Relaxed structures: Fm-3m Pd(100) on P4/nmm LaCuOSe(102)

6 cells of Pd(100) on 1 of LaCuOSe(102), with [001] along [010]; the film is strained by +3.7% and +1.9% in the plane and −4.4% along its normal. The learned potential PET-MAD placed the film on the substrate, for up to three pairs of terminations. DFT then relaxed up to 6 Å on each side of the interface, with the rest of the substrate held and the rest of the film rigid, and the same atoms of each slab alone.

The interface (Cu14La14O14Pd36Se14), relaxed in r2SCAN+rVV10:
92
Lattice="4.0426 0 0 0 11.9122 0 0 0 44.8" pbc="T T F"
O 0 1.399 7.275
Se 4.042 9.895 7.633
Cu 0.002 7.51 7.793
La 2.017 0.488 8.024
La 4.041 3.62 7.951
Se 2.021 6.237 8.03
O 2.021 2.746 8.719
Cu 2.023 8.868 8.718
Cu 0.005 10.063 10.098
O 4.042 4.103 10.202
Se 0.002 0.611 10.657
La 4.042 6.408 10.825
La 2.019 3.207 11.072
Se 2.024 8.999 11.183
Cu 2.024 11.438 11.636
O 2.022 5.494 11.655
Cu 0 0.937 13.133
O 0 6.893 13.133
Se 0 3.389 13.619
La 0 9.172 13.778
La 2.021 5.986 13.971
Se 2.021 11.77 14.13
Cu 2.021 2.309 14.617
O 2.021 8.265 14.617
Cu 0 3.681 16.101
O 0 9.637 16.101
Se 0 6.133 16.588
La 0 0.004 16.747
La 2.021 8.729 16.94
Se 2.021 2.601 17.099
Cu 2.021 5.053 17.586
O 2.021 11.009 17.586
O 0 0.469 19.07
Cu 0 6.425 19.07
Se 0 8.876 19.557
La 0 2.748 19.716
La 2.021 11.473 19.909
Se 2.021 5.345 20.068
O 2.021 1.84 20.555
Cu 2.021 7.797 20.555
Cu 0.011 9.174 22.015
O 0.005 3.195 22.055
Se 4.03 11.638 22.533
La 0.01 5.491 22.692
La 2.026 2.31 22.9
Se 2.034 8.081 23.011
Cu 2 10.497 23.302
O 2.032 4.572 23.51
Cu 0.082 0.076 25.048
O 0.017 6.025 24.963
Se 0.012 2.481 25.648
La 0.027 8.333 25.621
La 2.038 5.132 25.851
Se 2.089 10.848 25.865
O 2.046 7.465 26.287
Cu 2.03 1.435 26.523
Pd 0.006 1.525 28.167
Pd 2.028 3.499 28.323
Pd 2.025 7.403 28.345
Pd 2.02 11.336 28.265
Pd 0.007 5.434 28.388
Pd 0.003 9.408 28.398
Pd 2.028 1.448 30.138
Pd 0.007 3.418 30.19
Pd 2.029 5.444 30.24
Pd 0.007 7.425 30.237
Pd 2.026 9.419 30.219
Pd 0.006 11.473 30.153
Pd 0.007 1.469 32.035
Pd 2.028 3.433 32.033
Pd 0.007 5.431 32.043
Pd 0.006 9.444 32.026
Pd 2.028 11.42 32.032
Pd 2.028 7.44 32.065
Pd 2.028 1.476 33.872
Pd 0.007 3.461 33.872
Pd 2.028 5.446 33.872
Pd 0.007 7.432 33.872
Pd 2.028 9.417 33.872
Pd 0.007 11.402 33.872
Pd 0.007 1.476 35.714
Pd 2.028 3.462 35.714
Pd 0.007 5.447 35.714
Pd 2.028 7.433 35.714
Pd 0.007 9.418 35.714
Pd 2.028 11.403 35.714
Pd 2.028 1.476 37.546
Pd 0.007 3.462 37.546
Pd 2.028 5.447 37.546
Pd 0.007 7.432 37.546
Pd 2.028 9.418 37.546
Pd 0.007 11.403 37.546

The strained slab of Fm-3m Pd(100) alone (Pd36), relaxed in r2SCAN+rVV10:
36
Lattice="4.0426 0 0 0 11.9122 0 0 0 22.4" pbc="T T F"
Pd 0.012 1.486 6.609
Pd 2.032 3.469 6.61
Pd 0.01 5.455 6.61
Pd 2.032 7.442 6.609
Pd 0.011 9.428 6.608
Pd 2.034 11.415 6.609
Pd 2.031 5.456 8.45
Pd 0.01 7.442 8.449
Pd 2.032 9.428 8.449
Pd 0.011 11.412 8.45
Pd 2.033 1.485 8.451
Pd 0.011 3.471 8.451
Pd 0.011 1.485 10.288
Pd 2.032 3.471 10.287
Pd 0.009 5.457 10.287
Pd 2.031 7.442 10.287
Pd 0.01 9.427 10.287
Pd 2.032 11.411 10.288
Pd 2.031 1.485 12.124
Pd 0.01 3.47 12.124
Pd 2.031 5.456 12.124
Pd 0.01 7.441 12.124
Pd 2.031 9.427 12.124
Pd 0.01 11.412 12.124
Pd 0.01 1.486 13.966
Pd 2.032 3.471 13.966
Pd 0.01 5.457 13.966
Pd 2.032 7.442 13.966
Pd 0.01 9.427 13.966
Pd 2.032 11.413 13.966
Pd 2.032 1.486 15.798
Pd 0.01 3.471 15.798
Pd 2.032 5.457 15.798
Pd 0.01 7.442 15.798
Pd 2.032 9.427 15.798
Pd 0.01 11.413 15.798
